Relaxed surfaces of Ni5Fe4 (C2/m)

Miller indices refer to the conventional cell with roughly a = 4.3 Å, b = 7.5 Å, c = 6.1 Å, beta = 90.5°. A slab's termination, or an adsorbate's site, needn't be the most stable one. Unless it was free, the lattice is the bulk crystal's, which may come from another functional.

A (001) slab (8 Fe and 10 Ni atoms, net moment 30.7 μB), relaxed in r2SCAN:
18
Lattice="4.329 0 0 -2.0608 3.807 0 0 0 24.3701" pbc="T T F"
Fe 1.569 2.634 7.021
Ni 1.491 0.074 7.186
Ni -0.645 1.347 7.186
Fe 2.2 1.271 9.134
Fe 0.071 2.54 9.134
Ni 2.254 3.783 9.132
Fe 0.703 1.179 11.19
Ni 2.937 2.489 11.154
Ni 0.791 3.768 11.154
Ni 3.621 1.251 13.216
Fe 1.526 2.561 13.18
Ni -0.623 3.78 13.216
Fe 2.158 1.2 15.236
Fe 0.028 2.469 15.236
Ni 2.243 3.765 15.238
Ni 2.873 2.393 17.184
Ni 0.737 3.666 17.184
Fe 0.659 1.107 17.349

A (001) slab with O added as an adsorbate (24 Fe, 30 Ni and 1 O atoms, net moment 92.6 μB), relaxed in r2SCAN with the first 27 atoms held:
55
Lattice="-6.3898 3.807 0 -0.2074 -7.614 0 0 0 24.3701" pbc="T T F"
Fe -2.967 -4.98 5.771
Fe -5.028 -1.173 5.771
Fe -0.699 -1.173 5.771
Ni -0.852 -6.267 5.936
Ni -5.106 -3.733 5.936
Ni -0.777 -3.733 5.936
Ni -2.913 -2.46 5.936
Ni -2.838 0.074 5.936
Ni -4.974 1.347 5.936
Fe -2.336 -6.343 7.884
Fe -4.466 -5.074 7.884
Ni -2.283 -3.831 7.882
Fe -4.397 -2.536 7.884
Fe -6.526 -1.267 7.884
Fe -2.197 -1.267 7.884
Ni -4.344 -0.024 7.882
Ni -0.015 -0.024 7.882
Fe -6.458 1.271 7.884
Ni -1.6 -5.125 9.904
Ni -3.745 -3.846 9.904
Fe -5.895 -2.628 9.94
Fe -1.566 -2.628 9.94
Ni -3.66 -1.318 9.904
Ni -5.806 -0.039 9.904
Ni -1.477 -0.039 9.904
Fe -3.626 1.179 9.94
Ni -5.721 2.489 9.904
Fe -3.002 -5.051 11.933
Fe -5.074 -1.247 11.931
Fe -0.744 -1.248 11.932
Ni -0.913 -6.361 11.975
Ni -5.159 -3.835 11.962
Ni -0.824 -3.835 11.98
Ni -2.972 -2.559 11.974
Ni -2.893 -0.025 11.972
Ni -5.041 1.253 11.966
Fe -0.169 -5.147 14.028
Ni -2.276 -3.859 14.024
Fe -4.437 -2.61 13.98
Fe -0.108 -2.61 14.005
Fe -2.244 -1.34 13.99
Ni -4.374 -0.043 13.987
Ni -0.027 -0.049 13.981
Fe -2.157 1.206 13.989
Fe -4.286 2.461 13.966
Ni -3.833 -3.948 15.919
Ni -3.741 -1.412 15.924
Ni -1.532 -0.145 15.924
Ni -5.774 2.416 15.917
Ni -5.819 -0.116 16.044
Ni -1.69 -5.265 16.065
Fe -5.916 -2.755 16.097
Fe -3.655 1.104 16.058
Fe -1.66 -2.649 16.18
O -0.885 -3.992 17.183

A (001) slab with O added as an adsorbate (24 Fe, 30 Ni and 1 O atoms, net moment 92.7 μB), relaxed in r2SCAN with the first 27 atoms held:
55
Lattice="-6.3898 3.807 0 -0.2074 -7.614 0 0 0 24.3701" pbc="T T F"
Fe -2.967 -4.98 5.771
Fe -5.028 -1.173 5.771
Fe -0.699 -1.173 5.771
Ni -0.852 -6.267 5.936
Ni -5.106 -3.733 5.936
Ni -0.777 -3.733 5.936
Ni -2.913 -2.46 5.936
Ni -2.838 0.074 5.936
Ni -4.974 1.347 5.936
Fe -2.336 -6.343 7.884
Fe -4.466 -5.074 7.884
Ni -2.283 -3.831 7.882
Fe -4.397 -2.536 7.884
Fe -6.526 -1.267 7.884
Fe -2.197 -1.267 7.884
Ni -4.344 -0.024 7.882
Ni -0.015 -0.024 7.882
Fe -6.458 1.271 7.884
Ni -1.6 -5.125 9.904
Ni -3.745 -3.846 9.904
Fe -5.895 -2.628 9.94
Fe -1.566 -2.628 9.94
Ni -3.66 -1.318 9.904
Ni -5.806 -0.039 9.904
Ni -1.477 -0.039 9.904
Fe -3.626 1.179 9.94
Ni -5.721 2.489 9.904
Fe -3.004 -5.053 11.931
Fe -5.072 -1.244 11.937
Fe -0.741 -1.242 11.935
Ni -0.913 -6.361 11.976
Ni -5.157 -3.831 11.964
Ni -0.828 -3.832 11.978
Ni -2.975 -2.56 11.967
Ni -2.897 -0.021 11.971
Ni -5.043 1.256 11.971
Fe -0.176 -5.152 14.012
Ni -2.288 -3.865 14.005
Fe -4.443 -2.615 13.99
Fe -0.117 -2.614 14.007
Fe -2.252 -1.338 13.971
Ni -4.375 -0.035 13.995
Ni -0.013 -0.045 13.995
Fe -2.164 1.201 13.995
Fe -4.296 2.463 13.978
Ni -3.805 -3.945 15.926
Ni -3.687 -1.418 15.921
Ni -1.52 -0.169 15.913
Ni -5.763 2.38 15.93
Ni -1.691 -5.182 16.03
Ni -5.8 -0.114 16.042
Fe -1.626 -2.638 16.112
Fe -3.629 1.119 16.068
Fe -5.92 -2.752 16.189
O -0.218 -5.151 17.177

A (001) slab with O added as an adsorbate (24 Fe, 30 Ni and 1 O atoms, net moment 92.9 μB), relaxed in r2SCAN with the first 27 atoms held:
55
Lattice="-6.3898 3.807 0 -0.2074 -7.614 0 0 0 24.3701" pbc="T T F"
Fe -2.967 -4.98 5.771
Fe -5.028 -1.173 5.771
Fe -0.699 -1.173 5.771
Ni -0.852 -6.267 5.936
Ni -5.106 -3.733 5.936
Ni -0.777 -3.733 5.936
Ni -2.913 -2.46 5.936
Ni -2.838 0.074 5.936
Ni -4.974 1.347 5.936
Fe -2.336 -6.343 7.884
Fe -4.466 -5.074 7.884
Ni -2.283 -3.831 7.882
Fe -4.397 -2.536 7.884
Fe -6.526 -1.267 7.884
Fe -2.197 -1.267 7.884
Ni -4.344 -0.024 7.882
Ni -0.015 -0.024 7.882
Fe -6.458 1.271 7.884
Ni -1.6 -5.125 9.904
Ni -3.745 -3.846 9.904
Fe -5.895 -2.628 9.94
Fe -1.566 -2.628 9.94
Ni -3.66 -1.318 9.904
Ni -5.806 -0.039 9.904
Ni -1.477 -0.039 9.904
Fe -3.626 1.179 9.94
Ni -5.721 2.489 9.904
Fe -3.013 -5.057 11.922
Fe -0.748 -1.255 11.926
Fe -5.072 -1.247 11.943
Ni -0.918 -6.363 11.967
Ni -5.159 -3.837 11.967
Ni -0.832 -3.839 11.97
Ni -2.98 -2.559 11.97
Ni -2.893 -0.032 11.979
Ni -5.041 1.248 11.979
Fe -0.17 -5.149 14.001
Ni -2.301 -3.861 13.973
Fe -4.447 -2.601 14.001
Fe -0.116 -2.626 13.999
Fe -2.254 -1.352 13.999
Ni -0.036 -0.06 13.972
Ni -4.355 -0.044 14.029
Fe -2.174 1.198 13.983
Fe -4.301 2.466 13.983
Ni -1.648 -5.198 15.914
Ni -3.787 -3.924 15.914
Ni -1.499 -0.122 15.921
Ni -5.783 2.431 15.921
Ni -3.7 -1.442 16.05
Ni -5.897 -0.133 16.05
Fe -5.967 -2.749 16.081
Fe -1.604 -2.692 16.066
Fe -3.618 1.193 16.196
O -4.414 -0.143 17.182
